Relaxed surfaces of CaSi (Cmcm)

Miller indices refer to the conventional cell with roughly a = 4.6 Å, b = 10.7 Å, c = 3.9 Å. A slab's termination, or an adsorbate's site, needn't be the most stable one. Unless it was free, the lattice is the bulk crystal's, which may come from another functional.

A (010) slab (6 Ca and 6 Si atoms), relaxed in r2SCAN:
12
Lattice="3.9017 0 0 0 4.5463 0 0 0 28.6662" pbc="T T F"
Ca 0.975 0 7.58
Si 2.926 2.273 8.234
Si 0.975 2.273 9.709
Ca 2.926 0 10.475
Ca 0.975 2.273 12.859
Si 2.926 0 13.596
Si 0.975 0 15.07
Ca 2.926 2.273 15.807
Ca 0.975 0 18.191
Si 2.926 2.273 18.957
Si 0.975 2.273 20.432
Ca 2.926 0 21.086

A (010) slab (4 Ca and 4 Si atoms), relaxed in RPBE:
8
Lattice="3.9311 0 0 0 4.5947 0 0 0 23.4735" pbc="T T F"
Ca 0.983 0 7.595
Si 2.948 2.297 8.246
Si 0.983 2.297 9.756
Ca 2.948 0 10.538
Ca 0.983 2.297 12.936
Si 2.948 0 13.717
Si 0.983 0 15.227
Ca 2.948 2.297 15.878

A (010) slab with N added as an adsorbate (8 Ca, 1 N and 8 Si atoms), relaxed in RPBE with the first 8 atoms held:
17
Lattice="3.9311 4.5947 0 -3.9311 4.5947 0 0 0 23.4735" pbc="T T F"
Ca -2.948 4.595 6.345
Ca 0.983 4.595 6.345
Si -0.983 2.297 6.996
Si -0.983 6.892 6.996
Si 0.983 2.297 8.506
Si 0.983 6.892 8.506
Ca -0.983 4.595 9.288
Ca 2.948 4.595 9.288
Ca 0.983 2.325 11.701
Ca 0.983 6.922 11.768
Si -0.95 4.625 12.409
Si 2.915 4.625 12.409
Si -2.948 4.48 13.913
Si 0.983 4.645 13.936
Ca -0.873 2.241 14.809
Ca -1.092 6.836 14.809
N -2.948 5.616 15.19

A (010) slab (8 Ca and 8 Si atoms), relaxed in RPBE with the first 8 atoms held:
16
Lattice="3.9311 4.5947 0 -3.9311 4.5947 0 0 0 23.4735" pbc="T T F"
Ca -2.948 4.595 6.345
Ca 0.983 4.595 6.345
Si -0.983 2.297 6.996
Si -0.983 6.892 6.996
Si 0.983 2.297 8.506
Si 0.983 6.892 8.506
Ca -0.983 4.595 9.288
Ca 2.948 4.595 9.288
Ca 0.983 2.297 11.69
Ca 0.983 6.893 11.69
Si -0.983 4.596 12.474
Si 2.948 4.596 12.474
Si -2.948 4.594 13.986
Si 0.983 4.593 13.987
Ca -0.982 2.297 14.638
Ca -0.983 6.891 14.638
